Relaxed structures from a DFT study of these cases:
- an inhibitor layer of imidazole (bound by imidazole → C3H3N2* + H*, opening a bond of the surface) on amorphous Si3N4 with 4.3 NH2 and 4.3 NH per nm²
- a full inhibitor layer of imidazole (bound by imidazole → C3H3N2* + H*, opening a bond of the surface) on amorphous Si3N4 with 4.3 NH2 and 4.3 NH per nm²

They can include metastable forms and reference structures, such as a clean host or a free molecule. Learned potentials proposed many of the starting structures, and made any amorphous part.

A slab (H28N46Si31), relaxed in r2SCAN+rVV10 with the first 39 atoms held:
105
Lattice="10.7284 0 0 0.5929 10.8538 0 0 0 27.5" pbc="T T F"
H 2.188 4.547 6
H 5.754 2.33 6.18
H 10.494 4.261 6.169
H 3.997 7.335 6.398
H 6.981 8.052 6.417
H 3.483 2.948 6.589
H 6.258 10.457 6.727
H 5.228 4.859 6.786
Si 1.007 4.577 6.898
H 1.956 8.568 7.009
H 10.335 1.802 7.178
N 3.734 6.919 7.282
Si 5.192 1.868 7.478
N 3.711 2.662 7.536
N 8.811 6.255 7.483
H 2.967 10.382 7.474
N 5.474 0.144 7.553
H 8.732 0.884 7.605
H 11.187 8.916 7.608
N 0.959 6.191 7.706
Si 7.428 7.49 7.714
N 8.138 0.096 7.828
Si 4.791 5.75 7.882
Si 2.231 7.385 7.867
N 10.335 8.554 8.019
N 1.193 3.546 8.275
Si 10.277 6.88 8.401
N 3.258 10.443 8.433
Si 10.619 2.415 8.501
N 6.178 6.616 8.522
Si 6.697 0.455 8.707
N 6.376 2.136 8.839
Si 2.889 3.427 8.774
Si 9.291 9.658 8.783
Si 8.696 4.95 8.914
N 7.897 8.588 8.904
N 9.094 3.269 8.985
N 3.942 4.813 9.137
N 2.371 7.853 9.543
Si 2.261 0.796 9.616
N 0.54 1.134 9.557
Si 3.484 9.262 9.631
Si 7.499 3.028 9.838
N 9.796 5.968 9.782
N 7.276 4.74 9.895
N 3.079 2.261 9.997
N 4.979 8.627 10.002
Si 6.639 8.918 10.04
Si 6.424 6.199 10.215
N 7.104 10.531 10.346
N 9.649 10.517 10.317
Si 3.923 5.091 10.826
N 3.423 10.561 10.811
Si 10.531 0.265 10.9
Si 1.963 7.062 11.103
N 7.038 7.588 11.096
N 5.013 6.282 11.248
N 2.298 5.338 11.283
Si 10.027 5.745 11.438
N 7.794 2.457 11.457
Si 8.427 10.335 11.511
Si 3.653 2.448 11.624
N 4.638 3.789 11.601
Si 4.699 7.943 11.615
N 0.963 9.675 11.615
N 10.51 4.113 11.789
N 11.106 7.046 11.758
N 3.034 7.985 12.146
N 4.739 1.27 12.25
N 10.499 1.358 12.264
Si 9.445 2.758 12.272
Si 4.374 10.705 12.268
Si 1.428 4.236 12.365
Si 10.636 8.57 12.425
N 8.958 8.859 12.377
Si 6.457 1.772 12.543
H 5.112 4.004 12.474
N 8.727 6.024 12.514
Si 7.915 7.51 12.543
N 2.217 2.7 12.576
N 5.262 9.276 12.586
Si 2.141 9.356 12.843
N 7.389 0.386 12.896
H 8.53 5.308 13.202
Si 1.279 1.388 13.265
N 2.941 10.815 13.328
H 5.739 9.111 13.465
H 7.902 10.689 13.738
N 6.229 2.894 13.82
N 9.087 3.188 13.923
N 0.861 8.789 13.875
N 1.306 4.843 13.997
N 7.033 7.623 14.038
H 0.973 5.799 14.057
H 7.062 3.322 14.208
H 9.854 3.739 14.299
H 6.45 6.83 14.279
H 8.968 2.383 14.529
H 5.518 2.688 14.506
H 2.168 4.775 14.525
H 0.965 8.122 14.625
H 7.615 7.846 14.835
N 0.858 1.659 14.907
H 0.762 2.616 15.214
H 1.428 1.137 15.556

A slab (C3H32N48Si31), relaxed in r2SCAN+rVV10 with the first 39 atoms held:
114
Lattice="10.7284 0 0 0.5929 10.8538 0 0 0 27.5" pbc="T T F"
H 2.188 4.547 6
H 5.754 2.33 6.18
H 10.494 4.261 6.169
H 3.997 7.335 6.398
H 6.981 8.052 6.417
H 3.483 2.948 6.589
H 6.258 10.457 6.727
H 5.228 4.859 6.786
Si 1.007 4.577 6.898
H 1.956 8.568 7.009
H 10.335 1.802 7.178
N 3.734 6.919 7.282
Si 5.192 1.868 7.478
N 3.711 2.662 7.536
N 8.811 6.255 7.483
H 2.967 10.382 7.474
N 5.474 0.144 7.553
H 8.732 0.884 7.605
H 11.187 8.916 7.608
N 0.959 6.191 7.706
Si 7.428 7.49 7.714
N 8.138 0.096 7.828
Si 4.791 5.75 7.882
Si 2.231 7.385 7.867
N 10.335 8.554 8.019
N 1.193 3.546 8.275
Si 10.277 6.88 8.401
N 3.258 10.443 8.433
Si 10.619 2.415 8.501
N 6.178 6.616 8.522
Si 6.697 0.455 8.707
N 6.376 2.136 8.839
Si 2.889 3.427 8.774
Si 9.291 9.658 8.783
Si 8.696 4.95 8.914
N 7.897 8.588 8.904
N 9.094 3.269 8.985
N 3.942 4.813 9.137
N 2.371 7.853 9.543
Si 2.232 0.79 9.617
N 0.513 1.129 9.565
Si 3.467 9.256 9.636
Si 7.536 3.032 9.791
N 9.801 5.951 9.779
N 7.257 4.733 9.866
N 3.068 2.242 10.011
Si 6.627 8.901 10.039
N 4.957 8.634 10.061
Si 6.419 6.192 10.211
N 7.039 10.534 10.347
N 9.594 10.559 10.334
Si 3.947 5.042 10.839
N 3.341 10.539 10.817
Si 10.501 0.256 10.918
Si 1.952 7.043 11.097
N 7.032 7.575 11.076
N 5.015 6.248 11.249
N 8.107 2.566 11.348
N 2.329 5.327 11.297
Si 10.031 5.74 11.439
Si 8.333 10.401 11.512
N 4.655 3.71 11.591
Si 4.671 7.893 11.648
N 0.892 9.641 11.61
Si 3.637 2.398 11.656
N 11.087 7.046 11.73
N 10.594 4.148 11.819
H 7.359 2.595 12.03
N 2.987 7.956 12.169
N 10.539 1.337 12.3
Si 9.586 2.795 12.255
Si 4.198 10.587 12.307
N 4.525 1.144 12.427
H 5.234 3.88 12.408
Si 1.488 4.258 12.417
Si 10.535 8.551 12.39
N 8.869 8.895 12.361
N 8.729 6.035 12.511
N 2.22 2.692 12.618
Si 7.856 7.501 12.557
N 5.202 9.213 12.67
N 7.29 0.438 12.929
Si 2.019 9.282 12.873
H 8.475 5.287 13.142
Si 1.291 1.372 13.308
N 2.814 10.717 13.367
Si 5.859 1.192 13.493
H 7.895 0.148 13.69
H 5.176 9.01 13.664
N 9.075 3.17 13.89
N 0.717 8.746 13.876
N 6.149 2.816 13.953
N 1.382 4.877 14.039
N 6.946 7.362 14.008
H 7.108 3.123 14.122
H 1.057 5.835 14.098
H 9.733 3.813 14.322
H 9.033 2.358 14.496
H 5.508 3.247 14.605
H 2.232 4.798 14.583
H 7.204 6.593 14.609
H 0.772 8.085 14.635
H 6.748 8.165 14.585
N 1.028 1.757 14.949
N 5.443 0.281 14.969
H 0.804 2.702 15.221
H 7.795 9.929 15.288
H 3.497 1.073 15.468
H 0.665 1.064 15.584
C 6.827 10.24 15.651
C 4.321 0.442 15.763
N 6.285 9.821 16.771
C 5.083 10.48 16.848
H 4.408 10.326 17.675
